Crystal record: NaAu2PO4 (I-42m)

This crystal was built from KAg2PO4 (I-42m; itself a constructed crystal) by replacing Ag by Au, then replacing K by Na.

r2SCAN: meta-GGA DFT (VASP), gave the structure
PBEsol: plane-wave DFT (VASP), relaxed for itself
SevenNet-0: machine-learned potential, relaxed for itself

Computing times, on virtual CPUs of a shared Intel Xeon server
Method | k-points | One run
r2SCAN (VASP) | 9×9×9 | 5.5 min on 1 CPU
PBEsol (VASP) | 9×9×9 | 1.7 min on 1 CPU
HSE06 (VASP) | 8×8×8 | 34 min on 16 CPUs
SevenNet-0 | n/a | under 1 s on 1 CPU
One run is the wall time to compute the 8-atom cell from scratch, at fixed geometry with those k-points, plus any analysis of its bands, orbitals and charges, which differs between methods. HSE06 (VASP) takes its exact exchange from every second k-point along each axis.

A machine-learned potential finds that this structure, once disturbed, distorts and gains at least 164 meV per atom. The formation energy's elemental references include orthorhombic P. Optical values are for the mean permittivity over polarisations, from direct transitions, broadened by 0.1 eV or more, and lack excitons, local fields and phonons. They have a k-mesh of their own (14×14×14), which can leave them a few per cent off. Free electrons have Gaussian fillings of 0.2 eV here, and an assumed damping of 0.1 eV. In tests on transparent crystals, the index at 589 nm was typically 11% too high in PBEsol and 6% too high in r2SCAN. In tests on known metals, the reflectance of orange or red light was typically 5 points off, but up to 30 in coloured ones such as copper and gold. In tests on known crystals, the index and extinction at 193 nm were typically 0.1 off, and at times 0.6. The density of states is a broadened average over interpolated bands, and can be 20% or more from the value at the Fermi level itself.

Property | Method and value
Formation energy (eV/atom) | r2SCAN gives −1.280, PBEsol gives −1.152, SevenNet-0 gives −1.208
Volume per atom (Å³) | r2SCAN gives 13.52, PBEsol gives 13.29, SevenNet-0 gives 14.16
Reflectance at 589 nm (%) | r2SCAN gives 16.3, PBEsol gives 18.7
Refractive index at 589 nm | r2SCAN gives 2.30, PBEsol gives 2.40
Extinction coefficient at 193 nm | r2SCAN gives 0.74, PBEsol gives 0.77
Density of states at E_F (states/eV per atom) | r2SCAN gives 0.09, PBEsol gives 0.13

It has no band gap in r2SCAN, and the states at the Fermi level are mainly Au d and O p.

At 0 K, SevenNet-0 finds a vibration that is very soft or unstable.

The crystal is tetragonal (I-42m). Its primitive cell in extended XYZ format, in Å:
8
Lattice="-3.0488 3.0488 2.9083 3.0488 -3.0488 2.9083 3.0488 3.0488 -2.9083" pbc="T T T"
O 0.89 0.89 1.999
O 0.89 -0.89 3.818
O 2.158 2.158 -0.91
O -0.89 0.89 3.818
P 0 0 2.908
Na 0 0 0
Au 0 3.049 1.454
Au 3.049 0 1.454